Relaxed surfaces of ReAu8Sc3Mg6Sn9 (Imm2)

Miller indices refer to the conventional cell with roughly a = 13.6 Å, b = 13.6 Å, c = 6.4 Å. A slab's termination, or an adsorbate's site, needn't be the most stable one. Unless it was free, the lattice is the bulk crystal's, which may come from another functional.

A (100) slab (16 Au, 12 Mg, 2 Re, 6 Sc and 18 Sn atoms), relaxed in RPBE:
54
Lattice="6.5306 0 0 0 13.9154 0 0 0 26.7113" pbc="T T F"
Sn 5.061 4.691 7.246
Sn 5.061 9.224 7.246
Sn 4.993 0 7.531
Au 3.375 2.407 7.465
Au 3.384 6.958 7.524
Au 3.375 11.508 7.465
Mg 1.902 0 7.777
Mg 1.808 4.663 7.774
Mg 1.808 9.252 7.774
Re 6.443 0 9.728
Sc 4.826 2.272 9.832
Au 6.443 4.637 9.82
Sc 4.822 6.958 9.838
Au 6.443 9.279 9.82
Sc 4.826 11.643 9.832
Sn 1.472 2.237 9.89
Sn 1.57 6.958 9.865
Sn 1.472 11.679 9.89
Sn 4.983 0 12.052
Mg 1.586 0 12.18
Au 3.204 2.321 12.212
Sn 4.848 4.638 12.189
Mg 1.565 4.657 12.181
Au 3.192 6.958 12.211
Mg 1.565 9.258 12.181
Sn 4.848 9.277 12.189
Au 3.204 11.595 12.212
Au 6.458 0 14.5
Sn 1.582 2.32 14.522
Mg 4.83 2.301 14.53
Au 6.469 4.637 14.499
Mg 4.851 6.958 14.532
Au 6.469 9.279 14.499
Sn 1.582 11.596 14.522
Mg 4.83 11.615 14.53
Sn 1.718 6.958 14.659
Sn 4.835 0 16.846
Sn 4.737 4.721 16.821
Sn 4.737 9.194 16.821
Sc 1.557 0 16.873
Au 3.177 2.321 16.891
Sc 1.561 4.685 16.879
Sc 1.561 9.23 16.879
Au 3.177 11.594 16.891
Re 3.177 6.958 16.984
Mg 5.074 2.295 18.937
Mg 5.168 6.958 18.935
Mg 5.074 11.621 18.937
Au 0.119 0 19.187
Au 0.109 4.55 19.246
Sn 1.728 6.958 19.18
Au 0.109 9.365 19.246
Sn 1.796 2.266 19.465
Sn 1.796 11.649 19.465

A (100) slab with H added as an adsorbate (16 Au, 1 H, 12 Mg, 2 Re, 6 Sc and 18 Sn atoms), relaxed in RPBE with the first 36 atoms held:
55
Lattice="6.5306 0 0 0 13.9154 0 0 0 26.7113" pbc="T T F"
Sn 5.061 4.691 5.996
Sn 5.061 9.224 5.996
Au 3.375 2.407 6.215
Au 3.375 11.508 6.215
Sn 4.993 0 6.281
Au 3.384 6.958 6.274
Mg 1.902 0 6.527
Mg 1.808 4.663 6.524
Mg 1.808 9.252 6.524
Re 6.443 0 8.478
Sn 1.472 2.237 8.64
Sc 4.826 2.272 8.582
Au 6.443 4.637 8.57
Sn 1.57 6.958 8.615
Sc 4.822 6.958 8.588
Au 6.443 9.279 8.57
Sc 4.826 11.643 8.582
Sn 1.472 11.679 8.64
Sn 4.983 0 10.802
Mg 1.586 0 10.93
Sn 4.848 4.638 10.939
Mg 1.565 4.657 10.931
Mg 1.565 9.258 10.931
Sn 4.848 9.277 10.939
Au 3.204 2.321 10.962
Au 3.192 6.958 10.961
Au 3.204 11.595 10.962
Au 6.469 4.637 13.249
Au 6.469 9.279 13.249
Au 6.458 0 13.25
Sn 1.582 2.32 13.272
Mg 4.83 2.301 13.28
Mg 4.851 6.958 13.282
Sn 1.582 11.596 13.272
Mg 4.83 11.615 13.28
Sn 1.718 6.958 13.409
Sn 4.698 4.717 15.423
Sc 1.525 0.02 15.633
Sn 4.798 0.029 15.574
Sn 4.687 9.195 15.559
Sc 1.503 9.254 15.648
Au 3.136 11.612 15.648
Au 3.158 2.344 15.667
Sc 1.441 4.671 15.691
Re 3.133 6.915 15.794
H 2.888 5.606 16.857
Mg 5.323 2.496 17.464
Mg 5.327 6.901 17.53
Mg 5.032 11.702 17.657
Au 0.098 0.074 17.937
Au 0.021 9.451 17.956
Sn 1.769 7.22 18.147
Sn 1.737 11.688 18.237
Sn 1.864 2.266 18.268
Au 0.395 4.693 18.26

A (100) slab with H added as an adsorbate (16 Au, 1 H, 12 Mg, 2 Re, 6 Sc and 18 Sn atoms), relaxed in RPBE with the first 36 atoms held:
55
Lattice="6.5306 0 0 0 13.9154 0 0 0 26.7113" pbc="T T F"
Sn 5.061 4.691 5.996
Sn 5.061 9.224 5.996
Au 3.375 2.407 6.215
Au 3.375 11.508 6.215
Sn 4.993 0 6.281
Au 3.384 6.958 6.274
Mg 1.902 0 6.527
Mg 1.808 4.663 6.524
Mg 1.808 9.252 6.524
Re 6.443 0 8.478
Sn 1.472 2.237 8.64
Sc 4.826 2.272 8.582
Au 6.443 4.637 8.57
Sn 1.57 6.958 8.615
Sc 4.822 6.958 8.588
Au 6.443 9.279 8.57
Sc 4.826 11.643 8.582
Sn 1.472 11.679 8.64
Sn 4.983 0 10.802
Mg 1.586 0 10.93
Sn 4.848 4.638 10.939
Mg 1.565 4.657 10.931
Mg 1.565 9.258 10.931
Sn 4.848 9.277 10.939
Au 3.204 2.321 10.962
Au 3.192 6.958 10.961
Au 3.204 11.595 10.962
Au 6.469 4.637 13.249
Au 6.469 9.279 13.249
Au 6.458 0 13.25
Sn 1.582 2.32 13.272
Mg 4.83 2.301 13.28
Mg 4.851 6.958 13.282
Sn 1.582 11.596 13.272
Mg 4.83 11.615 13.28
Sn 1.718 6.958 13.409
Sc 1.56 -0.001 15.626
Au 3.181 2.318 15.635
Sc 1.572 4.672 15.624
Sn 4.752 4.734 15.608
Sn 4.75 9.172 15.563
Au 3.18 11.581 15.628
Sn 4.834 13.901 15.59
Re 3.192 6.957 15.71
Sc 1.556 9.239 15.659
Mg 5.073 2.279 17.673
Mg 5.009 11.586 17.711
Sn 1.662 6.965 17.839
Mg 4.995 7.031 17.888
Au 0.101 13.882 17.923
Au 0.062 4.581 17.962
Au 6.502 9.342 18.133
Sn 1.676 11.529 18.114
Sn 1.73 2.277 18.189
H 5.294 8.583 19.16

A (100) slab with H added as an adsorbate (16 Au, 1 H, 12 Mg, 2 Re, 6 Sc and 18 Sn atoms), relaxed in RPBE with the first 36 atoms held:
55
Lattice="6.5306 0 0 0 13.9154 0 0 0 26.7113" pbc="T T F"
Sn 5.061 4.691 5.996
Sn 5.061 9.224 5.996
Au 3.375 2.407 6.215
Au 3.375 11.508 6.215
Sn 4.993 0 6.281
Au 3.384 6.958 6.274
Mg 1.902 0 6.527
Mg 1.808 4.663 6.524
Mg 1.808 9.252 6.524
Re 6.443 0 8.478
Sn 1.472 2.237 8.64
Sc 4.826 2.272 8.582
Au 6.443 4.637 8.57
Sn 1.57 6.958 8.615
Sc 4.822 6.958 8.588
Au 6.443 9.279 8.57
Sc 4.826 11.643 8.582
Sn 1.472 11.679 8.64
Sn 4.983 0 10.802
Mg 1.586 0 10.93
Sn 4.848 4.638 10.939
Mg 1.565 4.657 10.931
Mg 1.565 9.258 10.931
Sn 4.848 9.277 10.939
Au 3.204 2.321 10.962
Au 3.192 6.958 10.961
Au 3.204 11.595 10.962
Au 6.469 4.637 13.249
Au 6.469 9.279 13.249
Au 6.458 0 13.25
Sn 1.582 2.32 13.272
Mg 4.83 2.301 13.28
Mg 4.851 6.958 13.282
Sn 1.582 11.596 13.272
Mg 4.83 11.615 13.28
Sn 1.718 6.958 13.409
Sn 4.848 0 15.545
Sc 1.561 0 15.636
Au 3.188 2.306 15.637
Sc 1.556 4.676 15.631
Sn 4.724 4.718 15.567
Sc 1.556 9.239 15.631
Sn 4.724 9.197 15.567
Au 3.188 11.61 15.637
Re 3.16 6.958 15.732
Mg 5.142 6.958 17.677
Mg 4.919 2.211 17.837
Mg 4.919 11.705 17.837
Au 0.032 4.5 17.95
Sn 1.643 6.958 17.892
Au 0.032 9.416 17.95
Au 6.515 0 17.987
Sn 1.7 2.23 18.139
Sn 1.7 11.685 18.139
H 5.039 0 18.905

A (100) slab (16 Au, 12 Mg, 2 Re, 6 Sc and 18 Sn atoms), relaxed in RPBE with the first 36 atoms held:
54
Lattice="6.5306 0 0 0 13.9154 0 0 0 26.7113" pbc="T T F"
Sn 5.061 4.691 5.996
Sn 5.061 9.224 5.996
Au 3.375 2.407 6.215
Au 3.375 11.508 6.215
Sn 4.993 0 6.281
Au 3.384 6.958 6.274
Mg 1.902 0 6.527
Mg 1.808 4.663 6.524
Mg 1.808 9.252 6.524
Re 6.443 0 8.478
Sn 1.472 2.237 8.64
Sc 4.826 2.272 8.582
Au 6.443 4.637 8.57
Sn 1.57 6.958 8.615
Sc 4.822 6.958 8.588
Au 6.443 9.279 8.57
Sc 4.826 11.643 8.582
Sn 1.472 11.679 8.64
Sn 4.983 0 10.802
Mg 1.586 0 10.93
Sn 4.848 4.638 10.939
Mg 1.565 4.657 10.931
Mg 1.565 9.258 10.931
Sn 4.848 9.277 10.939
Au 3.204 2.321 10.962
Au 3.192 6.958 10.961
Au 3.204 11.595 10.962
Au 6.469 4.637 13.249
Au 6.469 9.279 13.249
Au 6.458 0 13.25
Sn 1.582 2.32 13.272
Mg 4.83 2.301 13.28
Mg 4.851 6.958 13.282
Sn 1.582 11.596 13.272
Mg 4.83 11.615 13.28
Sn 1.718 6.958 13.409
Sn 4.72 4.727 15.548
Sc 1.546 0 15.626
Sn 4.824 -0.001 15.583
Sc 1.537 9.226 15.65
Sn 4.723 9.189 15.551
Au 3.166 11.59 15.649
Au 3.165 2.325 15.65
Sc 1.535 4.69 15.653
Re 3.176 6.957 15.72
Mg 5.169 2.327 17.588
Mg 5.227 6.955 17.624
Mg 5.156 11.59 17.601
Au 0.132 13.913 17.938
Sn 1.77 6.959 17.96
Au 0.172 4.574 18.059
Au 0.164 9.344 18.052
Sn 1.804 2.261 18.232
Sn 1.804 11.651 18.233

A (100) slab with S added as an adsorbate (16 Au, 12 Mg, 2 Re, 1 S, 6 Sc and 18 Sn atoms), relaxed in RPBE with the first 36 atoms held:
55
Lattice="6.5306 0 0 0 13.9154 0 0 0 26.7113" pbc="T T F"
Sn 5.061 4.691 5.996
Sn 5.061 9.224 5.996
Au 3.375 2.407 6.215
Au 3.375 11.508 6.215
Sn 4.993 0 6.281
Au 3.384 6.958 6.274
Mg 1.902 0 6.527
Mg 1.808 4.663 6.524
Mg 1.808 9.252 6.524
Re 6.443 0 8.478
Sn 1.472 2.237 8.64
Sc 4.826 2.272 8.582
Au 6.443 4.637 8.57
Sn 1.57 6.958 8.615
Sc 4.822 6.958 8.588
Au 6.443 9.279 8.57
Sc 4.826 11.643 8.582
Sn 1.472 11.679 8.64
Sn 4.983 0 10.802
Mg 1.586 0 10.93
Sn 4.848 4.638 10.939
Mg 1.565 4.657 10.931
Mg 1.565 9.258 10.931
Sn 4.848 9.277 10.939
Au 3.204 2.321 10.962
Au 3.192 6.958 10.961
Au 3.204 11.595 10.962
Au 6.469 4.637 13.249
Au 6.469 9.279 13.249
Au 6.458 0 13.25
Sn 1.582 2.32 13.272
Mg 4.83 2.301 13.28
Mg 4.851 6.958 13.282
Sn 1.582 11.596 13.272
Mg 4.83 11.615 13.28
Sn 1.718 6.958 13.409
Sc 1.58 0.004 15.615
Au 3.184 2.325 15.629
Sc 1.553 4.683 15.632
Sn 4.734 4.731 15.56
Sc 1.572 9.233 15.612
Sn 4.739 9.191 15.584
Au 3.226 11.594 15.62
Sn 4.847 13.907 15.621
Re 3.158 6.962 15.736
Mg 5.046 2.336 17.693
Mg 5.143 6.921 17.694
Au 0.108 0.07 17.907
Sn 1.712 6.961 17.939
Au 0.045 9.333 17.913
Mg 4.938 11.665 17.937
Au 0.127 4.554 18.011
Sn 1.671 11.648 18.049
Sn 1.797 2.287 18.223
S 3.393 11.516 19.764

A (100) slab with S added as an adsorbate (16 Au, 12 Mg, 2 Re, 1 S, 6 Sc and 18 Sn atoms), relaxed in RPBE with the first 36 atoms held:
55
Lattice="6.5306 0 0 0 13.9154 0 0 0 26.7113" pbc="T T F"
Sn 5.061 4.691 5.996
Sn 5.061 9.224 5.996
Au 3.375 2.407 6.215
Au 3.375 11.508 6.215
Sn 4.993 0 6.281
Au 3.384 6.958 6.274
Mg 1.902 0 6.527
Mg 1.808 4.663 6.524
Mg 1.808 9.252 6.524
Re 6.443 0 8.478
Sn 1.472 2.237 8.64
Sc 4.826 2.272 8.582
Au 6.443 4.637 8.57
Sn 1.57 6.958 8.615
Sc 4.822 6.958 8.588
Au 6.443 9.279 8.57
Sc 4.826 11.643 8.582
Sn 1.472 11.679 8.64
Sn 4.983 0 10.802
Mg 1.586 0 10.93
Sn 4.848 4.638 10.939
Mg 1.565 4.657 10.931
Mg 1.565 9.258 10.931
Sn 4.848 9.277 10.939
Au 3.204 2.321 10.962
Au 3.192 6.958 10.961
Au 3.204 11.595 10.962
Au 6.469 4.637 13.249
Au 6.469 9.279 13.249
Au 6.458 0 13.25
Sn 1.582 2.32 13.272
Mg 4.83 2.301 13.28
Mg 4.851 6.958 13.282
Sn 1.582 11.596 13.272
Mg 4.83 11.615 13.28
Sn 1.718 6.958 13.409
Sn 4.763 4.741 15.51
Sn 4.863 0.036 15.61
Au 3.205 2.323 15.615
Sc 1.57 4.669 15.608
Sc 1.598 9.277 15.581
Au 3.227 11.584 15.63
Sc 1.593 13.891 15.606
Sn 4.763 9.111 15.698
Re 3.143 6.938 15.762
Sn 1.283 7.008 17.676
Mg 4.96 11.712 17.773
Au 0.058 0.039 17.909
Au 6.526 4.579 17.949
Au 0.084 9.538 17.914
Sn 1.602 2.342 17.991
Mg 4.831 2.304 17.958
Sn 1.767 11.736 18.243
Mg 4.055 5.887 18.253
S 4.606 4.032 19.671
